Relaxed structures from a DFT study of the reaction In (adatom) + Ga (top layer) → In (top layer) + Ga (adatom) (an adatom's exchange into the top layer) on clean GaAs(110)

They can include metastable forms and reference structures, such as a clean host or a free molecule. Learned potentials proposed many of the starting structures, and made any amorphous part.

A slab (As30Ga30H12In, net moment 1 μB), relaxed in r2SCAN+rVV10 with the first 24 atoms held:
73
Lattice="11.9806 0 0 0 11.2954 0 0 0 22.5" pbc="T T F"
H 0 0.529 6.033
H 3.994 0.529 6.033
H 7.987 0.529 6.033
H 1.997 3.73 6
H 5.99 3.73 6
H 9.984 3.73 6
H 0 6.176 6.033
H 3.994 6.176 6.033
H 7.987 6.176 6.033
H 1.997 9.378 6
H 5.99 9.378 6
H 9.984 9.378 6
As 0 1.412 7.282
As 3.994 1.412 7.282
As 7.987 1.412 7.282
Ga 1.997 2.824 7.282
Ga 5.99 2.824 7.282
Ga 9.984 2.824 7.282
As 0 7.06 7.282
As 3.994 7.06 7.282
As 7.987 7.06 7.282
Ga 1.997 8.472 7.282
Ga 5.99 8.472 7.282
Ga 9.984 8.472 7.282
Ga 0.007 5.575 9.246
Ga 3.994 5.577 9.246
Ga 7.98 5.575 9.246
Ga 3.994 11.22 9.243
Ga 7.99 11.215 9.234
Ga 11.978 11.215 9.234
As 2.001 4.16 9.294
As 5.986 4.16 9.294
As 9.984 4.172 9.284
As 1.999 9.806 9.298
As 5.988 9.806 9.298
As 9.984 9.803 9.287
As 7.989 1.328 11.249
As 11.978 1.328 11.249
Ga 9.984 8.365 11.246
As 3.993 1.315 11.273
Ga 1.998 2.741 11.266
Ga 5.989 2.74 11.266
Ga 9.984 2.756 11.252
As 3.994 6.948 11.284
As 0.008 6.96 11.272
As 7.979 6.96 11.272
Ga 2.001 8.382 11.269
Ga 5.987 8.382 11.269
As 9.984 4.236 13.228
As 9.983 9.761 13.226
As 1.972 4.163 13.273
As 6.015 4.163 13.273
As 1.987 9.809 13.271
As 5.999 9.809 13.271
Ga 3.993 11.212 13.317
Ga 8.021 11.204 13.261
Ga 11.945 11.203 13.26
Ga 3.993 5.565 13.354
Ga 7.988 5.659 13.383
Ga 11.979 5.659 13.384
Ga 2.036 2.32 14.825
Ga 5.953 2.32 14.825
Ga 9.984 2.414 14.765
Ga 1.982 7.971 14.853
Ga 6.005 7.971 14.853
Ga 9.984 8.284 15.195
As 8.029 1.163 15.417
As 11.939 1.163 15.417
As 3.994 1.092 15.512
As 3.993 6.793 15.49
As 8.008 6.837 15.528
As 11.96 6.837 15.528
In 9.984 10.576 16.909

A slab (As30Ga30H12In, net moment 1 μB), relaxed in r2SCAN+rVV10 with the first 24 atoms held:
73
Lattice="11.9806 0 0 0 11.2954 0 0 0 22.5" pbc="T T F"
H 0 0.529 6.033
H 3.994 0.529 6.033
H 7.987 0.529 6.033
H 1.997 3.73 6
H 5.99 3.73 6
H 9.984 3.73 6
H 0 6.176 6.033
H 3.994 6.176 6.033
H 7.987 6.176 6.033
H 1.997 9.378 6
H 5.99 9.378 6
H 9.984 9.378 6
As 0 1.412 7.282
As 3.994 1.412 7.282
As 7.987 1.412 7.282
Ga 1.997 2.824 7.282
Ga 5.99 2.824 7.282
Ga 9.984 2.824 7.282
As 0 7.06 7.282
As 3.994 7.06 7.282
As 7.987 7.06 7.282
Ga 1.997 8.472 7.282
Ga 5.99 8.472 7.282
Ga 9.984 8.472 7.282
Ga 0.002 5.57 9.24
Ga 3.991 5.57 9.24
Ga 7.987 5.565 9.229
Ga 0.004 11.225 9.249
Ga 3.989 11.225 9.249
Ga 7.987 11.219 9.237
As 1.997 4.157 9.294
As 5.988 4.158 9.296
As 9.987 4.158 9.295
As 1.997 9.805 9.298
As 5.986 9.812 9.289
As 9.989 9.812 9.289
As 7.987 1.321 11.249
As 7.987 6.986 11.231
As 0.004 1.316 11.28
As 3.989 1.316 11.28
Ga 1.997 2.741 11.27
Ga 5.985 2.732 11.268
Ga 9.989 2.732 11.268
As 0.007 6.953 11.271
As 3.986 6.953 11.271
Ga 1.997 8.391 11.276
Ga 5.971 8.385 11.251
Ga 10.004 8.385 11.251
Ga 7.987 5.578 13.236
As 5.982 9.833 13.234
As 9.992 9.833 13.234
As 5.998 4.138 13.271
As 9.976 4.138 13.271
As 1.997 4.162 13.275
Ga 4.007 5.568 13.329
Ga 11.967 5.568 13.329
As 1.997 9.835 13.272
Ga 7.987 11.251 13.294
Ga 3.995 11.274 13.369
Ga 11.979 11.274 13.37
Ga 1.997 7.987 14.817
Ga 5.923 8.008 14.788
Ga 10.051 8.008 14.788
Ga 1.997 2.342 14.871
Ga 6.008 2.444 15.049
Ga 9.966 2.445 15.049
As 7.987 6.868 15.372
As 7.987 1.058 15.452
As 3.997 1.166 15.532
As 11.977 1.166 15.532
As 0.009 6.78 15.495
As 3.984 6.78 15.495
In 7.986 4.128 16.564

A slab (As30Ga30H12In, net moment 1 μB), relaxed in r2SCAN+rVV10 with the first 24 atoms held:
73
Lattice="11.9806 0 0 0 11.2954 0 0 0 25" pbc="T T F"
H 0 0.529 6.033
H 3.994 0.529 6.033
H 7.987 0.529 6.033
H 1.997 3.73 6
H 5.99 3.73 6
H 9.984 3.73 6
H 0 6.176 6.033
H 3.994 6.176 6.033
H 7.987 6.176 6.033
H 1.997 9.378 6
H 5.99 9.378 6
H 9.984 9.378 6
As 0 1.412 7.282
As 3.994 1.412 7.282
As 7.987 1.412 7.282
Ga 1.997 2.824 7.282
Ga 5.99 2.824 7.282
Ga 9.984 2.824 7.282
As 0 7.06 7.282
As 3.994 7.06 7.282
As 7.987 7.06 7.282
Ga 1.997 8.472 7.282
Ga 5.99 8.472 7.282
Ga 9.984 8.472 7.282
Ga 3.994 5.582 9.246
Ga 3.994 11.216 9.24
Ga 7.99 11.213 9.233
Ga 11.977 11.213 9.233
As 2.004 4.164 9.292
As 5.983 4.164 9.292
As 9.984 4.175 9.283
Ga 0.008 5.578 9.251
Ga 7.979 5.578 9.251
As 1.999 9.803 9.299
As 5.989 9.803 9.299
As 9.984 9.799 9.286
As 0.004 1.339 11.238
As 7.983 1.339 11.238
Ga 9.984 2.76 11.248
Ga 9.984 8.367 11.249
As 3.994 1.301 11.274
Ga 2.008 2.738 11.257
Ga 5.98 2.738 11.257
As 3.994 6.944 11.289
As 0.009 6.961 11.283
As 7.979 6.961 11.283
Ga 2.002 8.381 11.274
Ga 5.986 8.381 11.274
As 9.984 4.25 13.219
As 9.984 9.801 13.194
Ga 8.018 11.219 13.245
Ga 11.949 11.219 13.245
As 1.973 4.148 13.267
As 6.013 4.149 13.267
As 1.98 9.802 13.282
As 6.007 9.801 13.282
Ga 3.993 11.198 13.324
Ga 3.993 5.554 13.359
Ga 0.009 5.656 13.397
Ga 7.978 5.656 13.397
Ga 2.037 2.311 14.829
Ga 5.95 2.311 14.829
Ga 9.984 2.435 14.754
Ga 1.999 7.956 14.859
Ga 5.988 7.956 14.859
As 8.046 1.163 15.413
As 11.922 1.163 15.413
In 9.984 8.333 15.391
As 3.993 1.08 15.521
As 3.994 6.782 15.493
As 0.093 6.727 15.592
As 7.894 6.727 15.592
Ga 9.985 10.836 16.818
